Relaxed structures from a DFT study of randomly placed C atoms on N sites in HfN (Fm-3m); 5.8 per 100 lattice sites, or 12% of the N sites

They can include metastable forms, forms that only their symmetry keeps from distorting, and reference structures, such as a clean host or a free molecule. Many lattices were held, and may come from another functional. Learned potentials proposed many of the starting structures, and made any amorphous part.

A periodic cell (12 C, 104 Hf and 92 N atoms), relaxed in PBEsol with the lattice free:
208
Lattice="6.7566 -9.0181 6.7682 -11.2497 -6.7444 0.0141 4.5165 -6.7486 -11.2725" pbc="T T T"
N -4.499 -15.744 -9.015
Hf -4.481 -13.494 -9.002
N -2.239 -13.488 -9.009
Hf 0.01 -13.512 -9.021
N 0.022 -11.253 -9.01
Hf 2.265 -11.256 -8.999
N -4.469 -11.244 -9.011
Hf -2.224 -11.246 -9.007
N -2.245 -9.001 -9.011
Hf 0.015 -8.98 -9.01
N 2.272 -9.004 -9.013
Hf 4.514 -8.999 -9.008
N 4.518 -6.762 -9.022
Hf 2.248 -6.745 -9.013
N 0.033 -17.992 -6.762
N -4.485 -13.494 -6.752
N 0.021 -13.492 -6.751
Hf 6.782 -13.509 -6.752
Hf 0.025 -11.253 -6.758
N 2.265 -11.256 -6.757
Hf 4.505 -11.258 -6.75
N 6.749 -11.26 -6.754
N -2.227 -11.234 -6.759
N -4.48 -8.989 -6.757
Hf -2.234 -8.992 -6.765
N 0.009 -9.002 -6.758
Hf 2.254 -9.006 -6.756
N 4.503 -9.011 -6.763
N 2.258 -6.758 -6.759
Hf 0.006 -6.744 -6.787
Hf 4.512 -6.739 -6.764
Hf 2.273 -4.5 -6.755
Hf -2.231 -17.994 -6.746
N 2.268 -15.758 -6.745
Hf -4.474 -15.748 -6.747
C -2.237 -15.743 -6.75
Hf 0.001 -15.745 -6.747
Hf -2.232 -13.502 -6.746
Hf 2.263 -13.508 -6.734
N 4.512 -13.505 -6.736
C -6.739 -11.251 -6.745
Hf -4.499 -11.243 -6.75
Hf 0.02 -22.488 -4.495
C 0.023 -20.252 -4.489
Hf 2.258 -20.26 -4.503
N -2.241 -17.995 -4.471
Hf 0.019 -18.02 -4.499
N 2.276 -18.001 -4.494
Hf 4.521 -18.007 -4.486
N 6.768 -18.013 -4.501
N -4.491 -15.75 -4.481
Hf 2.267 -15.754 -4.495
N 4.51 -15.759 -4.504
Hf 6.762 -15.751 -4.485
N 9.016 -15.765 -4.499
Hf -2.234 -15.742 -4.512
N 0.019 -15.747 -4.48
Hf -4.481 -13.502 -4.5
N -2.234 -13.492 -4.484
Hf 0.012 -13.497 -4.5
N 2.255 -13.508 -4.488
Hf 4.502 -13.508 -4.486
N 6.751 -13.495 -4.496
Hf 9.031 -13.511 -4.52
N -4.477 -11.25 -4.485
Hf 2.263 -11.262 -4.511
N 4.512 -11.261 -4.505
Hf 6.758 -11.252 -4.506
Hf -6.735 -11.249 -4.501
Hf -2.231 -11.25 -4.509
N 0.014 -11.243 -4.505
N -6.741 -8.998 -4.489
Hf -4.491 -8.999 -4.507
N -2.239 -9.006 -4.51
Hf 0.011 -8.999 -4.516
N 2.258 -9.009 -4.507
Hf 4.508 -9.012 -4.509
Hf -2.243 -6.754 -4.488
Hf 2.262 -6.752 -4.491
N 4.519 -6.763 -4.511
N -4.499 -6.75 -4.519
N 0.009 -6.749 -4.52
Hf 0.001 -4.5 -4.504
N 2.25 -4.495 -4.5
N 2.252 -15.767 -2.251
C 6.767 -15.759 -2.252
N -4.473 -13.503 -2.251
N -2.244 -11.263 -2.257
N 2.269 -11.265 -2.258
Hf 4.52 -11.258 -2.256
N 6.769 -11.252 -2.254
N -4.491 -9.022 -2.253
N 0.009 -9.023 -2.276
Hf 2.265 -8.992 -2.252
N 4.522 -9.014 -2.259
C -2.248 -6.76 -2.26
C 2.271 -6.757 -2.258
Hf 4.511 -6.759 -2.255
N -6.763 -6.745 -2.259
N 0.016 -4.488 -2.253
Hf 0.02 -20.262 -2.234
Hf -2.234 -18.003 -2.224
N 0.012 -17.996 -2.24
Hf 2.262 -18.012 -2.238
N -2.236 -15.765 -2.238
Hf 0.003 -15.756 -2.23
Hf 4.526 -15.764 -2.245
Hf -4.478 -15.745 -2.228
Hf -2.226 -13.516 -2.233
N 0.017 -13.517 -2.247
Hf 2.259 -13.519 -2.241
N 4.504 -13.504 -2.244
Hf 6.757 -13.523 -2.241
N 9.007 -13.504 -2.244
Hf -4.489 -11.265 -2.233
Hf 0.008 -11.27 -2.231
N -6.728 -11.241 -2.234
N -8.987 -8.986 -2.242
Hf -6.74 -8.994 -2.242
Hf -2.243 -8.996 -2.249
Hf -4.497 -6.756 -2.234
Hf 0.012 -6.75 -2.233
Hf -2.25 -4.505 -2.248
Hf 2.27 -4.516 -2.244
Hf -0.008 -2.245 -2.249
N -2.238 -18.012 0.027
Hf 0.019 -18.034 0.021
N -4.478 -15.762 0.021
Hf -2.234 -15.76 0.023
N 0.016 -15.769 0.016
Hf 2.259 -15.764 -0.003
N 4.504 -15.759 0.015
Hf -4.483 -13.515 0
N -2.238 -13.519 0.018
Hf 0.014 -13.506 0.014
N 2.267 -13.521 0.012
Hf 4.511 -13.511 -0.005
N 6.76 -13.507 0.02
Hf -6.745 -11.259 0.009
N -4.499 -11.264 0.016
Hf -2.228 -11.27 0.009
C 0.015 -11.268 0.004
Hf 2.252 -11.269 0.003
N 4.518 -11.261 0
Hf 6.764 -11.26 -0.002
Hf -8.997 -8.99 0.005
N -6.758 -9.012 0.01
Hf -4.509 -8.993 0.004
N -2.261 -9.026 0.011
Hf 0.011 -9.01 0.016
N 2.287 -9.018 0.002
Hf 4.528 -9.011 -0.009
C -4.506 -6.754 0.018
Hf -2.247 -6.759 -0.005
Hf 2.262 -6.754 -0.009
N 4.531 -6.763 0.006
N -9.007 -6.749 0.017
Hf -6.745 -6.746 0.001
C 0.015 -6.748 0.017
N -6.747 -4.485 0.013
Hf -4.494 -4.518 0.004
N -2.241 -4.488 0.025
Hf 0.006 -4.516 0.005
N 2.257 -4.489 0.016
Hf -2.247 -2.243 -0.017
N 0.007 -2.248 0.017
N -4.481 -13.505 2.249
N 4.511 -13.516 2.244
N 4.518 -9.012 2.238
Hf -2.233 -18.009 2.278
Hf -4.477 -15.757 2.264
N -2.231 -15.763 2.282
Hf 0.009 -15.772 2.265
Hf -2.233 -13.516 2.265
N 0.017 -13.529 2.278
Hf 2.263 -13.521 2.26
N -6.746 -11.253 2.256
Hf -4.502 -11.258 2.259
N -2.26 -11.264 2.274
Hf 0.006 -11.256 2.253
N 2.272 -11.269 2.258
Hf 4.524 -11.262 2.277
N 6.775 -11.27 2.254
Hf -6.761 -8.995 2.284
N -4.498 -9.018 2.264
Hf -2.227 -9.009 2.272
C 0.01 -9.01 2.273
Hf 2.245 -9.01 2.256
N -2.256 -6.753 2.289
Hf 0.008 -6.764 2.255
N 2.267 -6.752 2.267
Hf 4.514 -6.762 2.273
N 0.001 -4.49 2.267
Hf 2.256 -4.5 2.266
N -4.481 -15.761 4.517
Hf -2.242 -15.753 4.53
Hf -4.501 -13.506 4.529
N -2.227 -13.503 4.512
Hf 0.017 -13.517 4.531
N 2.251 -13.508 4.514
Hf -2.243 -11.258 4.528
N 0.002 -11.269 4.538
Hf 2.272 -11.257 4.516
C 4.508 -11.266 4.514
Hf 0.005 -9.01 4.507
N 2.254 -9.01 4.516
Hf 4.512 -9.011 4.509
C 4.498 -6.757 4.507

A periodic cell (12 C, 104 Hf and 92 N atoms), relaxed in PBEsol with the lattice free:
208
Lattice="-11.2531 0.0014 -6.7366 -4.5213 9.0099 9.0137 4.5187 9.008 -9.0131" pbc="T T T"
N -6.741 9.013 -13.49
Hf -4.491 9.004 -13.503
Hf -4.478 6.771 -11.25
Hf -2.234 9.007 -11.261
N 0.021 9.019 -11.256
Hf -4.488 11.261 -11.256
C -8.975 4.514 -11.234
N -6.726 6.775 -11.244
N -8.978 9.029 -11.249
Hf -6.727 9.021 -11.244
N -4.481 9.013 -11.247
Hf -8.976 11.276 -11.243
N -6.734 11.264 -11.235
N -8.989 13.51 -11.239
Hf -9.016 4.5 -8.994
N -6.74 4.528 -8.978
N -8.974 6.765 -8.977
Hf -6.726 6.771 -8.995
N -4.48 6.762 -9.002
Hf -2.238 6.757 -9.003
Hf -9.007 9.022 -8.988
N -6.734 9.011 -8.999
Hf -4.481 9.013 -8.995
N -2.231 9.004 -9.014
Hf 0.014 9.011 -9.015
N 2.263 9.008 -9.013
N -8.984 11.274 -9.001
Hf -6.734 11.259 -8.99
N -4.488 11.264 -9.007
Hf -2.239 11.261 -9.002
Hf -8.981 13.52 -8.989
N -6.731 13.506 -8.988
Hf -2.232 4.489 -6.757
Hf -4.508 6.758 -6.75
N -2.258 6.752 -6.752
N 2.272 6.769 -6.765
Hf -2.237 9.022 -6.762
N 0.022 9.019 -6.771
Hf 2.267 9.021 -6.762
Hf -9.004 11.261 -6.756
Hf -4.481 11.252 -6.753
C -2.242 11.257 -6.766
Hf -0.006 11.274 -6.765
N 2.267 11.264 -6.752
N -4.512 13.51 -6.767
N -6.754 15.768 -6.754
N -11.252 2.246 -6.716
Hf -9.01 2.256 -6.722
N -6.766 2.252 -6.731
Hf -11.254 4.502 -6.731
N -9.001 4.508 -6.722
Hf -6.755 4.503 -6.736
N -4.503 4.514 -6.741
Hf 0.009 6.746 -6.739
N -11.253 6.76 -6.703
Hf -9.004 6.758 -6.732
N -6.76 6.757 -6.748
N -9.001 9.01 -6.734
Hf -6.751 9.014 -6.749
N -4.495 9 -6.744
N -11.249 11.273 -6.731
N -6.755 11.266 -6.742
Hf -11.248 13.522 -6.742
N -9.007 13.512 -6.739
Hf -6.76 13.515 -6.745
Hf -2.245 13.504 -6.75
Hf -9.007 15.768 -6.736
Hf -11.255 18.01 -6.725
Hf -11.251 2.251 -4.467
N -9.001 2.252 -4.486
Hf -6.759 2.26 -4.488
N -4.514 2.263 -4.49
N -11.25 4.503 -4.47
Hf -9.007 4.508 -4.473
N -6.773 4.504 -4.498
Hf -4.534 4.515 -4.492
N -2.297 4.503 -4.498
Hf 0.007 4.501 -4.496
Hf -2.237 6.742 -4.499
Hf 2.248 6.75 -4.502
Hf -11.265 6.754 -4.459
N -9.019 6.763 -4.49
Hf -6.764 6.758 -4.493
N -4.506 6.753 -4.498
C 0 6.774 -4.505
N -11.26 9.002 -4.48
Hf -9.005 9.014 -4.489
N -6.756 9.009 -4.496
Hf -4.512 8.993 -4.498
N -2.265 8.984 -4.51
Hf 0.004 9.008 -4.493
N -4.523 11.242 -4.503
Hf -11.251 11.262 -4.463
N -9.005 11.268 -4.507
Hf -6.766 11.254 -4.501
Hf -2.245 11.266 -4.506
N 0.034 11.273 -4.518
N -11.252 13.523 -4.496
Hf -9.004 13.516 -4.496
N -6.761 13.503 -4.495
Hf -4.488 13.524 -4.508
C -2.241 13.519 -4.509
Hf -0.006 13.52 -4.506
Hf -11.253 15.777 -4.482
N -9.011 15.762 -4.484
Hf -6.746 15.765 -4.495
C -4.507 15.771 -4.504
Hf -0.008 2.25 -2.256
Hf -6.765 4.506 -2.256
Hf -0.001 6.756 -2.255
N -6.74 11.265 -2.256
Hf -4.48 11.253 -2.258
Hf -0.006 11.263 -2.259
Hf -2.251 13.505 -2.27
N 0.017 13.526 -2.253
Hf -4.499 15.771 -2.271
Hf 0.008 15.764 -2.252
N -2.273 2.247 -2.24
N -6.76 2.253 -2.248
Hf -4.516 2.261 -2.247
Hf -11.255 4.499 -2.22
N -9.01 4.501 -2.228
N -4.511 4.503 -2.248
Hf -2.24 4.49 -2.239
C -0.006 4.497 -2.218
Hf -13.497 6.737 -2.226
Hf -9.01 6.745 -2.243
Hf -4.522 6.749 -2.246
N -2.28 6.744 -2.243
N -11.252 6.756 -2.223
N -6.768 6.763 -2.243
N -13.512 8.981 -2.222
Hf -11.259 9.025 -2.219
N -9.012 8.996 -2.243
Hf -6.768 9.016 -2.243
N -4.518 9.001 -2.25
Hf -2.238 9.017 -2.246
C 0.01 9.015 -2.249
Hf -13.519 11.271 -2.215
C -11.261 11.258 -2.234
Hf -9.013 11.266 -2.228
C -2.251 11.261 -2.244
Hf -11.263 13.506 -2.228
N -8.992 13.534 -2.246
Hf -6.753 13.51 -2.249
N -4.512 13.509 -2.246
N -6.75 15.759 -2.236
N -2.241 15.779 -2.239
N -4.496 2.253 -0.002
Hf -2.245 2.254 0.012
Hf -9.009 4.502 0.008
N -6.766 4.511 -0.01
Hf -4.518 4.511 -0.001
N -2.264 4.502 0.014
Hf -11.263 6.746 0.015
Hf -2.251 6.748 0.011
N -13.516 6.76 0.024
N -9.013 6.751 0.007
Hf -6.763 6.757 -0.001
N -4.507 6.76 0.009
Hf -13.524 9.002 0.025
N -11.273 8.998 0.034
Hf -9.011 9.025 0.01
N -6.753 9.002 0.012
Hf -4.507 9.001 -0.001
N -2.258 9.004 0.022
Hf -0.001 9.015 -0.014
Hf -11.25 11.268 0.011
C -9.007 11.264 0.021
Hf -6.773 11.263 0.003
N -4.5 11.255 -0.004
Hf -2.244 11.263 -0.012
Hf -9.004 13.504 0.014
N -6.748 13.523 0
Hf -4.496 13.513 0.011
N -2.241 13.522 0.005
N -4.505 15.771 -0.001
Hf -2.253 15.771 0.005
N -0.008 15.762 -0.001
N -13.523 11.247 0.054
N -6.755 6.775 2.243
N -4.511 8.993 2.25
N -2.248 11.247 2.247
C -4.517 13.513 2.237
N -4.493 4.509 2.251
Hf -2.243 4.504 2.263
Hf -4.506 6.747 2.256
Hf -9.014 6.759 2.276
N -2.26 6.756 2.258
N -13.52 9.016 2.272
Hf -11.27 9.01 2.277
N -9.015 9.014 2.263
Hf -6.765 9.023 2.26
Hf -2.258 9.002 2.27
Hf -9.03 11.27 2.258
N -6.772 11.256 2.262
Hf -4.508 11.265 2.273
Hf -2.271 13.509 2.277
Hf -6.776 6.75 4.508
N -4.493 6.757 4.509
N -11.281 9.022 4.52
Hf -9.024 8.999 4.515
N -6.77 9.02 4.511
Hf -4.514 9.009 4.512
C -4.529 11.234 4.515
Hf -6.767 11.271 4.517
Hf -6.769 9.019 6.764
N -4.521 8.996 6.772

A periodic cell (12 C, 104 Hf and 92 N atoms), relaxed in PBEsol with the lattice free:
208
Lattice="0.0009 -9.0069 9.0073 -4.5195 9.0337 9.0336 -13.4901 -2.2406 -2.242" pbc="T T T"
Hf -11.256 -2.252 0.008
N -13.492 -2.248 0.015
N -9.019 -2.243 0.01
N -11.254 -0.016 0.015
C -6.748 0.008 0.014
N -2.241 -0.01 0.013
Hf -6.743 0.017 2.243
N -13.491 -4.486 2.265
Hf -11.256 -4.502 2.253
N -9.014 -4.491 2.27
Hf -13.495 -2.235 2.263
N -11.24 -2.249 2.254
Hf -8.99 -2.244 2.253
N -6.752 -2.239 2.271
Hf -4.509 -2.243 2.258
N -2.273 -2.243 2.253
N -13.505 0.011 2.265
Hf -11.26 0.024 2.273
N -9.002 -0.001 2.277
N -4.491 0.007 2.278
Hf -2.248 0.011 2.264
Hf -13.492 2.265 2.265
C -11.254 2.265 2.277
Hf -4.5 2.259 2.263
N -2.264 2.259 2.268
Hf -13.482 -8.999 4.529
Hf -6.75 -6.753 4.512
N -13.487 -6.732 4.514
Hf -11.244 -6.743 4.503
N -8.999 -6.749 4.509
Hf -13.482 -4.48 4.512
N -11.234 -4.498 4.505
Hf -8.992 -4.492 4.517
N -6.751 -4.506 4.515
Hf -4.509 -4.487 4.52
N -2.266 -4.503 4.516
N -13.492 -2.228 4.519
Hf -11.262 -2.248 4.503
N -9.012 -2.236 4.506
Hf -6.751 -2.242 4.54
N -4.489 -2.237 4.504
Hf -2.239 -2.248 4.511
N -15.739 0.023 4.532
Hf -13.486 0.022 4.517
N -11.237 0.012 4.533
Hf -8.996 0.02 4.533
N -6.755 0.016 4.505
Hf -4.512 0.009 4.528
N -2.262 0.008 4.508
Hf -15.751 2.278 4.513
N -13.511 2.275 4.526
Hf -11.26 2.277 4.508
N -9.007 2.269 4.535
Hf -6.752 2.272 4.545
N -4.497 2.263 4.506
Hf -2.252 2.261 4.524
N -15.747 4.532 4.53
Hf -13.499 4.526 4.526
N -11.252 4.539 4.538
Hf -9.012 4.516 4.533
N -9.002 -9.005 6.748
N -11.241 -6.738 6.742
N -6.751 -6.735 6.748
Hf -13.475 -11.23 6.766
C -13.491 -8.992 6.769
Hf -11.269 -9.004 6.758
Hf -6.727 -9.001 6.774
Hf -13.498 -6.76 6.774
Hf -8.993 -6.751 6.783
Hf -4.5 -6.763 6.763
N -2.249 -6.734 6.753
N -13.503 -4.49 6.759
Hf -11.262 -4.479 6.778
N -9.002 -4.496 6.757
Hf -6.74 -4.474 6.78
N -4.485 -4.495 6.767
Hf -2.244 -4.489 6.766
Hf -13.507 -2.229 6.788
N -11.246 -2.224 6.758
Hf -8.978 -2.233 6.773
C -6.751 -2.236 6.774
Hf -4.518 -2.234 6.764
N -2.246 -2.242 6.766
Hf -15.744 0.026 6.779
N -13.505 0.027 6.763
Hf -11.269 0.021 6.78
N -9.021 0.019 6.777
Hf -6.748 0.018 6.779
N -4.478 0.025 6.781
Hf -2.235 0.008 6.757
N -15.755 2.276 6.761
Hf -13.509 2.28 6.799
N -11.25 2.264 6.775
Hf -8.986 2.271 6.791
C -6.757 2.274 6.781
Hf -4.521 2.278 6.764
Hf -15.77 4.525 6.782
N -13.52 4.543 6.77
Hf -11.262 4.517 6.807
N -9.008 4.531 6.778
Hf -6.752 4.518 6.771
N -4.502 4.532 6.771
N -15.745 6.777 6.793
Hf -13.511 6.789 6.798
N -6.759 6.784 6.791
Hf -13.507 -8.996 9.006
Hf -8.983 -8.981 9.011
Hf -4.509 -8.994 9.006
Hf -2.225 -6.755 9.006
N -13.528 -6.746 9.024
Hf -11.246 -6.736 9.027
C -8.997 -6.736 9.018
Hf -6.76 -6.748 9.005
N -4.489 -6.725 9.024
Hf -13.493 -4.478 9.027
C -11.249 -4.483 9.015
Hf -9.009 -4.492 9.019
N -6.738 -4.48 9.037
Hf -4.498 -4.479 9.016
N -2.256 -4.488 9.018
Hf -15.741 -2.238 9.033
C -13.511 -2.228 9.026
Hf -11.269 -2.244 9.032
N -8.995 -2.211 9.036
Hf -6.739 -2.226 9.009
N -4.487 -2.237 9.032
Hf -2.25 -2.23 9.016
N -15.768 0.014 9.03
Hf -13.498 0.025 9.033
N -11.229 0.024 9.022
Hf -8.994 0.032 9.021
N -6.758 0.029 9.049
Hf -4.513 0.009 9.027
N -2.27 0.018 9.012
Hf -15.763 2.287 9.039
C -13.514 2.274 9.03
Hf -11.27 2.291 9.042
N -9.001 2.27 9.044
Hf -6.741 2.286 9.02
N -4.49 2.257 9.022
N -15.77 4.549 9.033
Hf -13.496 4.522 9.037
C -11.257 4.54 9.039
Hf -9.028 4.521 9.037
N -6.767 4.542 9.029
Hf -4.511 4.513 9.044
Hf -11.27 6.789 9.029
N -8.995 6.781 9.045
Hf -6.748 6.779 9.035
N -4.516 6.778 9.019
Hf -9.008 -6.741 11.262
N -6.738 -6.729 11.278
Hf -15.765 -4.477 11.285
N -13.52 -4.486 11.289
Hf -11.257 -4.491 11.262
N -8.993 -4.467 11.291
Hf -6.742 -4.479 11.278
N -4.511 -4.497 11.264
Hf -2.277 -4.499 11.27
N -2.281 -2.253 11.269
N -15.759 -2.224 11.294
Hf -13.506 -2.225 11.267
N -11.246 -2.214 11.294
Hf -8.998 -2.215 11.281
N -6.769 -2.234 11.284
Hf -4.529 -2.241 11.287
Hf -15.762 0.027 11.28
N -13.51 0.03 11.303
Hf -11.258 0.034 11.265
N -9.017 0.032 11.272
Hf -6.767 0.014 11.291
N -4.519 0.013 11.276
N -15.76 2.277 11.3
Hf -13.505 2.287 11.267
N -11.254 2.279 11.306
Hf -9.011 2.281 11.286
N -6.776 2.266 11.292
Hf -4.53 2.286 11.278
Hf -11.273 4.533 11.272
N -9.02 4.536 11.301
Hf -6.759 4.532 11.291
C -4.523 4.521 11.279
Hf -4.538 6.76 11.282
N -6.771 -4.475 13.524
Hf -4.519 -4.488 13.519
N -2.268 -4.491 13.516
Hf -15.748 -2.22 13.546
N -13.504 -2.223 13.548
Hf -11.263 -2.22 13.537
N -9.012 -2.238 13.531
Hf -6.755 -2.222 13.545
N -4.516 -2.235 13.531
N -15.746 0.037 13.531
Hf -13.508 0.031 13.542
N -11.269 0.029 13.519
Hf -9.016 0.03 13.547
N -6.76 0.032 13.536
Hf -4.514 0.016 13.523
N -9.015 2.296 13.539
Hf -6.76 2.28 13.543
N -4.515 2.265 13.535
Hf -4.527 4.526 13.516
N -11.266 -2.235 15.772
Hf -9.012 -2.205 15.794
Hf -4.511 -2.233 15.775
C -9.003 0.032 15.788
Hf -6.773 0.037 15.791
N -4.505 0.014 15.776
